Relaxed structures: amorphous Ga15Ge11Se74

A learned potential made each cell by melting and quenching, and set its density. DFT then relaxed only the atoms.

A cell of the glass (Ga12Ge9Se59), relaxed in r2SCAN-D3:
80
Lattice="13.3925 0 0 0 13.3925 0 0 0 13.3925" pbc="T T T"
Se 9.378 10.041 0.048
Se 9.551 2.895 0.139
Se 3.342 3.449 0.33
Ga 13.038 0.756 0.607
Se 0.987 6.293 0.566
Ga 11.677 4.192 1.062
Se 10.898 6.426 1.108
Se 1.988 0.455 1.153
Se 6.974 5.453 1.331
Se 2.079 10.097 1.401
Ga 6.836 7.908 1.491
Se 8.65 11.909 1.528
Se 11.574 0.805 2.513
Se 3.648 4.289 2.484
Se 5.318 0.34 2.589
Ga 9.077 5.911 2.566
Se 4.828 8.436 2.638
Se 10.684 12.037 2.641
Se 13.037 3.581 2.919
Ga 1.456 5.144 2.892
Se 8.398 8.141 3.376
Se 7.471 0.554 3.525
Se 4.244 12.11 3.879
Se 0.098 10.483 4.035
Se 9.252 4.132 4.13
Se 2.079 6.775 4.548
Ge 6.13 7.735 4.472
Se 11.741 6.868 4.658
Se 5.917 5.569 5.303
Se 1.878 10.095 5.505
Ge 3.356 0.136 5.594
Se 11.762 10.673 5.631
Se 1.042 0.566 5.748
Se 4.612 2.138 5.722
Ga 6.775 1.154 5.76
Ge 10.335 5.381 5.824
Ge 0.24 6.482 5.986
Se 6.097 9.023 6.388
Se 0.454 4.187 6.454
Se 8.473 2.586 6.791
Ga 0.042 9.808 7.136
Se 11.645 3.804 7.159
Ga 6.744 6.808 7.203
Se 9.207 12.451 7.261
Se 6.808 12.579 7.356
Se 9.146 6.601 7.497
Se 3.623 12.215 7.586
Se 9.389 10.133 7.786
Se 13.376 7.623 8.029
Ga 1.446 13.22 7.998
Se 3.442 9.086 8.763
Se 4.393 1.794 8.976
Se 0.102 11.401 8.951
Se 8.322 2.31 9.132
Ga 6.447 0.561 9.377
Se 6.071 6.375 9.525
Se 1.078 1.584 9.617
Se 8.326 9.875 9.814
Ge 3.89 7.131 9.947
Se 10.307 1.147 9.974
Se 10.581 4.913 10.191
Ga 1.823 10.156 10.2
Se 2.271 5.347 10.268
Se 3.056 1.521 10.9
Se 10.154 10.551 11.217
Se 6.316 3.566 11.419
Se 0.359 8.724 11.444
Ge 10.826 2.927 11.495
Se 9.18 6.304 11.451
Se 6.961 13.172 11.542
Se 3.241 11.492 11.56
Se 4.089 7.602 12.44
Se 5.808 1.564 12.605
Se 12.949 2.925 12.624
Ge 2.801 5.435 12.559
Se 12.785 12.209 12.595
Ga 8.019 4.641 12.714
Se 7.243 9.195 12.879
Ge 1.82 8.428 13.195
Ge 1.647 11.924 13.252

A cell of the glass (Ga12Ge9Se60), relaxed in r2SCAN-D3:
81
Lattice="13.4515 0 0 0 13.4515 0 0 0 13.4515" pbc="T T T"
Ge 5.098 12.016 0.229
Se 2.683 12.471 0.348
Se 9.177 1.024 0.845
Ge 7.962 8.93 0.765
Ga 0.475 6.972 1.033
Ga 2.9 1.366 1.099
Ga 9.592 3.42 1.273
Se 9.56 10.644 1.352
Se 11.626 7.227 1.545
Se 7.429 4.427 1.557
Se 13.127 10.568 1.657
Se 11.104 0.066 1.832
Se 3.603 9.439 1.877
Se 0.835 1.934 2.285
Ga 1.953 11.158 2.338
Se 4.748 2.11 2.385
Se 5.879 12.394 2.424
Se 3.882 4.32 2.548
Se 7.087 7.929 2.791
Se 8.439 6.014 2.957
Se 1.813 7.05 3.059
Se 10.806 3.564 3.334
Se 5.255 10.27 3.331
Se 10.093 9.797 3.646
Ge 1.988 3.6 3.765
Se 12.195 10.722 3.824
Ge 10.761 1.281 3.869
Se 0.584 5.431 4.243
Ga 1.012 0.666 4.433
Se 8.705 0.209 4.486
Se 1.974 11.95 4.526
Se 4.294 7.998 5.377
Se 12.288 0.624 5.497
Se 2.367 2.263 5.636
Se 6.237 2.203 6.02
Se 8.346 1.175 6.564
Se 4.373 5.971 6.567
Se 4.639 11.529 6.751
Se 10.686 7.193 7.013
Se 11.819 9.234 7.051
Ge 3.882 9.366 7.303
Se 1.582 9.153 7.674
Se 6.146 6.617 7.946
Se 5.648 2.896 8.095
Se 0.95 13.241 8.464
Se 10.52 12.682 8.564
Ge 10.833 10.349 8.908
Se 11.764 3.884 9.035
Ga 4.849 12.23 9.028
Se 4.074 1.253 9.137
Ga 10.897 6.319 9.232
Se 5.084 8.315 9.182
Ga 1.463 10.98 9.166
Se 7.171 12.375 9.322
Se 1.943 5.016 9.474
Se 8.967 9.122 9.587
Se 8.729 5.435 9.678
Ge 12.52 12.958 9.832
Se 0.41 3.354 10.04
Se 8.608 1.734 10.501
Se 12.75 10.642 10.531
Se 3.45 11.107 10.557
Ga 9.902 3.678 10.737
Se 12.132 7.359 10.942
Ga 7.863 10.84 10.948
Se 5.988 3.815 11.241
Ge 4.668 1.814 11.441
Se 12.32 0.891 11.717
Ge 2.494 5.703 11.726
Se 2.958 8.037 11.899
Ga 9.942 0.476 11.963
Se 9.752 11.554 12.218
Se 2.576 2.228 12.314
Se 4.781 5.436 12.421
Se 6.174 0.353 12.561
Se 8.41 7.296 12.607
Se 6.183 9.94 12.691
Ga 10.778 6.749 12.832
Se 10.924 4.24 12.871
Se 1.153 8.882 13.118
Se 0.851 4.976 13.215

A cell of the glass (Ga12Ge9Se60), relaxed in r2SCAN-D3:
81
Lattice="13.4515 0 0 0 13.4515 0 0 0 13.4515" pbc="T T T"
Se 12.263 2.24 0.046
Se 6.302 4.871 0.628
Se 2.582 4.866 0.82
Ga 8.307 3.492 0.882
Se 6.896 8.673 1.318
Se 1.617 12.62 1.347
Se 7.682 1.181 1.367
Se 12.593 7.942 1.689
Ga 9.867 0.099 1.775
Se 9.84 11.115 1.976
Ge 4.488 4.247 2.128
Se 13.066 1.718 2.17
Ga 5.203 10.119 2.156
Se 4.079 1.972 2.419
Se 9.917 4.429 2.45
Ga 6.637 6.584 2.374
Se 1.055 4.941 2.575
Se 9.026 6.528 2.937
Se 0.839 7.204 3.138
Ga 6.12 1.105 3.308
Se 11.038 1.547 3.338
Se 6.286 12.048 3.335
Se 4.95 5.77 3.872
Se 12.82 12.255 3.984
Se 3.969 9.463 4.121
Se 0.769 10.37 4.14
Se 10.246 10.557 4.206
Ge 4.632 11.546 5.008
Se 8.248 9.491 5.073
Se 2.965 13.151 5.171
Se 6.631 1.535 5.552
Se 11.594 7.248 5.873
Se 10.986 3.75 6.09
Ga 13.368 9.272 6.051
Ge 9.246 7.67 6.193
Se 7.69 5.728 6.259
Ge 12.225 12.638 6.266
Ga 4.352 1.281 6.392
Se 3.272 3.426 6.396
Se 9.996 13.429 6.389
Se 1.525 7.598 6.63
Se 5.99 11.545 6.989
Se 5.064 7.854 7.149
Se 13.433 0.986 7.242
Ge 11.219 1.783 7.345
Ga 9.264 4.451 7.511
Se 12.269 10.708 7.552
Se 4.596 4.277 8.142
Ga 12.251 6.515 8.148
Se 0.129 4.59 8.299
Ge 4.919 9.897 8.287
Ga 6.785 6.794 8.363
Se 9.002 8.069 8.634
Se 4.211 0.5 8.691
Se 8.268 2.622 8.742
Ge 1.77 8.279 8.884
Se 2.663 10.473 8.86
Se 10.086 6.038 9.284
Se 10.451 2.124 9.576
Se 12.885 8.449 9.577
Ge 4.173 2.564 9.778
Se 6.191 9.628 10.267
Ge 1.177 5.01 10.368
Se 2.786 6.809 10.394
Se 6.394 5.901 10.469
Se 7.004 11.855 10.608
Ga 7.415 3.775 10.879
Se 2.079 2.914 10.956
Se 0.748 11.965 11.237
Se 5.722 2.267 11.554
Se 10.377 10.449 11.652
Ga 12.527 7.606 11.87
Se 13.012 5.304 12.083
Se 9.347 3.814 12.238
Se 10.214 8.146 12.254
Se 8.315 11.317 12.431
Se 11.062 0.266 13.072
Se 13.214 11.624 13.155
Se 0.477 8.874 13.441
Se 4.217 10.419 13.447
Se 3.402 12.626 13.417

A cell of the glass (Ga12Ge9Se60), relaxed in r2SCAN-D3:
81
Lattice="13.4515 0 0 0 13.4515 0 0 0 13.4515" pbc="T T T"
Se 10.309 2.575 0.164
Se 13.063 4.842 0.242
Ge 1.488 3.239 0.298
Se 5.46 11.82 0.431
Se 7.838 10.723 0.46
Se 12.394 11.585 0.528
Ga 0.185 7.304 0.615
Se 7.842 8.432 0.856
Se 5.048 2.069 1.265
Se 0.808 1.28 1.404
Se 10.885 13.086 1.504
Ge 4.639 9.861 1.648
Se 9.398 4.242 1.701
Se 11.821 7.754 2.029
Se 2.429 4.516 2.107
Se 2.119 7.5 2.287
Se 2.257 9.969 2.261
Ga 5.465 0.028 2.416
Ge 4.5 3.593 2.972
Ga 7.88 11.061 3.047
Se 11.24 3.75 3.121
Se 5.809 5.537 3.064
Se 7.696 13.419 3.235
Se 5.888 9.716 3.617
Ga 13.412 7.284 3.688
Ga 11.121 12.114 3.761
Se 9.077 6.785 3.933
Se 9.851 10.137 3.895
Se 3.92 12.623 4.017
Se 13.443 12.278 4.224
Se 2.596 1.072 4.486
Se 0.242 4.972 4.553
Ge 10.16 4.957 4.895
Ga 7.178 5.732 5.047
Se 4.135 2.719 5.139
Se 10.461 0.456 5.409
Se 13.126 8.842 5.421
Se 2.864 6.456 5.937
Se 8.41 3.837 5.979
Se 12.104 5.161 6.276
Ga 12.724 13.174 6.319
Se 6.616 0.26 6.535
Se 2.886 10.353 6.586
Ge 1.549 8.378 6.719
Se 6.245 7.174 6.757
Se 0.033 1.924 6.958
Ge 8.854 13.086 7.011
Se 9.021 10.773 7.412
Se 2.742 5.104 7.881
Se 10.051 7.254 7.985
Se 12.876 11.562 8.086
Se 1.796 1.523 8.432
Ge 7.799 6.606 8.416
Se 5.781 0.01 8.71
Se 0.837 7.886 8.913
Se 3.145 10.893 8.866
Ge 10.691 11.587 8.893
Se 9.879 0.425 9.031
Se 7.567 4.311 9.136
Se 5.441 11.162 9.105
Se 2.837 6.794 9.472
Se 12.884 4.388 9.627
Ga 9.911 8.325 10.096
Se 7.353 8.119 10.293
Ga 0.707 2.474 10.381
Se 5.932 4.58 10.795
Se 10.702 10.396 10.899
Se 12.667 0.809 11.335
Se 7.772 1.078 11.348
Se 9.834 3.293 11.526
Ga 11.771 4.901 11.585
Se 2.642 3.007 11.759
Se 10.529 6.981 12.074
Se 0.479 8.703 12.219
Ga 8.036 6.986 12.335
Se 2.511 12.174 12.399
Se 6.895 4.989 12.92
Ge 0.44 13.216 13.037
Ga 2.302 9.876 13.087
Se 4.359 8.546 13.165
Se 8.289 0.637 13.414

A cell of the glass (Ga12Ge9Se59), relaxed in r2SCAN-D3:
80
Lattice="13.3925 0 0 0 13.3925 0 0 0 13.3925" pbc="T T T"
Se 2.473 10.135 0.448
Se 7.71 10.763 0.373
Ga 11.609 0.658 0.536
Ga 10.067 10.526 0.565
Se 3.098 7.965 1.072
Ga 12.099 4.029 1.214
Se 5.437 8.254 1.226
Se 5.025 3.567 1.255
Se 0.126 6.046 1.371
Ge 7.938 1.6 1.455
Se 0.244 13.146 1.515
Ge 4.528 1.326 1.93
Se 7.194 3.837 2.046
Se 10.098 5.209 2.151
Ge 11.504 7.481 2.237
Se 10.031 1.085 2.33
Se 6.451 0.266 2.757
Se 10.556 10.921 2.905
Ge 12.756 11.766 3.179
Se 12.771 2.95 3.364
Se 2.901 1.681 3.624
Ga 0.518 5.127 3.632
Se 0.77 9.84 3.575
Se 5.348 10.088 3.984
Se 2.823 4.928 4.073
Se 8.776 8.415 4.054
Se 7.62 10.551 4.151
Ge 11.03 4.372 4.255
Se 2.782 7.28 4.345
Se 7.118 6.833 4.625
Se 3.084 12.992 4.761
Se 12.466 13.038 5.219
Se 12.364 6.034 5.268
Se 9.605 2.945 5.396
Ga 5.579 8.375 5.649
Se 5.945 4.012 5.77
Se 0.141 9.51 5.809
Ge 1.199 12.86 6.196
Se 6.759 13.2 6.333
Se 3.576 7.441 6.546
Ga 8.11 4.135 6.834
Se 9.924 11.009 6.915
Se 1.773 10.694 7.005
Se 4.547 3.069 7.397
Ge 7.715 11.497 7.62
Se 9.236 6.216 7.68
Se 6.326 9.487 7.71
Se 1.562 1.109 7.946
Ga 6.082 1.343 8.041
Se 11.181 11.867 8.721
Se 8.008 2.659 8.794
Ga 7.687 7.782 8.83
Se 11.37 3.316 8.938
Se 13.319 4.904 8.969
Se 2.259 6.107 9.248
Se 5.808 6.276 9.248
Se 12.29 10.002 9.584
Ge 10.203 5.185 9.741
Se 0.255 0.553 9.807
Se 5.534 13.214 9.923
Se 7.741 12.265 9.976
Ga 6.866 4.197 10.337
Se 12.172 6.419 10.368
Se 9.012 8.758 10.468
Se 1.452 12.35 11.04
Se 4.794 3.378 11.083
Se 2.561 7.367 11.123
Se 5.063 9.819 11.073
Ge 4.997 7.508 11.187
Se 8.764 5.008 11.564
Ga 7.393 10.07 11.559
Ga 12.918 11.046 11.714
Ga 5.533 1.341 12.068
Se 10.891 12.254 12.356
Se 7.866 1.276 12.534
Se 12.119 2.663 12.724
Se 6.118 6.617 13.076
Se 3.778 0.306 13.337
Se 10.917 8.337 13.305
Se 0.098 9.347 13.335

A cell of the glass (Ga12Ge8Se58), relaxed in r2SCAN-D3:
78
Lattice="13.2842 0 0 0 13.2842 0 0 0 13.2842" pbc="T T T"
Se 9.719 12.14 0.035
Ge 2.958 5.927 0.455
Se 7.288 7.692 0.892
Se 3.819 8.071 1.087
Se 9.406 6.814 1.244
Se 5.137 0.681 1.308
Se 9.236 2.842 1.296
Se 11.564 3.078 1.661
Ga 4.792 3.005 1.831
Se 1.059 5.393 1.804
Se 10.5 8.835 1.979
Se 12.797 11.424 2.026
Se 9.358 12.61 2.291
Se 0.452 0.201 2.716
Se 6.432 4.384 2.738
Se 7.896 10.809 3.083
Se 4.309 12.789 3.167
Se 12.217 8.12 3.288
Se 12.057 1.629 3.481
Ga 3.906 8.27 3.526
Se 2.935 2.731 3.59
Ge 1.93 4.944 3.93
Se 6.269 8.385 4.103
Ge 6.342 12.238 4.245
Se 2.499 10.004 4.512
Se 7.666 1.015 4.634
Ga 6.619 3.317 4.771
Se 3.575 6.299 4.872
Se 13.282 4.357 5.205
Se 11.179 7.524 5.388
Se 4.378 2.427 5.619
Se 9.874 11.467 5.729
Se 7.863 4.983 5.904
Se 13.011 6.431 6.283
Ga 6.357 9.052 6.378
Se 5.835 11.43 6.376
Se 1.196 1.281 6.452
Ga 8.979 0.258 6.578
Se 13.085 11.063 6.625
Ga 3.051 9.842 6.78
Se 10.485 2.096 6.958
Se 3.799 3.99 7.196
Ge 8.864 3.679 7.54
Se 8.404 8.747 7.521
Se 4.395 8.034 7.703
Se 0.706 9.024 7.682
Se 11.054 11.382 7.787
Ga 1.065 12.79 7.913
Ga 2.04 2.614 8.252
Se 3.244 11.725 8.306
Se 8.169 12.589 8.653
Se 6.995 2.923 8.763
Se 10.201 5.274 8.812
Se 0.293 4.032 9.061
Ga 8.678 7.15 9.215
Se 3.458 1.585 9.882
Se 13.154 13.172 9.909
Ge 8.078 1.213 9.963
Se 0.564 9.271 9.972
Se 4.334 8.721 10.272
Ga 2.513 10.649 10.33
Se 6.787 6.119 10.571
Se 10.316 1.846 10.757
Se 6.154 9.942 10.988
Ge 1.747 0.626 11.15
Ga 10.079 4.291 11.076
Se 9.709 8.357 11.066
Ge 0.571 4.219 11.374
Se 1.96 6.211 11.609
Ge 7.534 8.114 11.841
Se 6.945 0.734 11.959
Se 7.944 4.688 12.116
Se 11.882 5.209 12.287
Se 2.614 11.965 12.289
Se 0.886 2.221 12.694
Ga 9.116 1.257 12.831
Se 4.265 4.103 13.091
Se 12.224 11.733 13.126
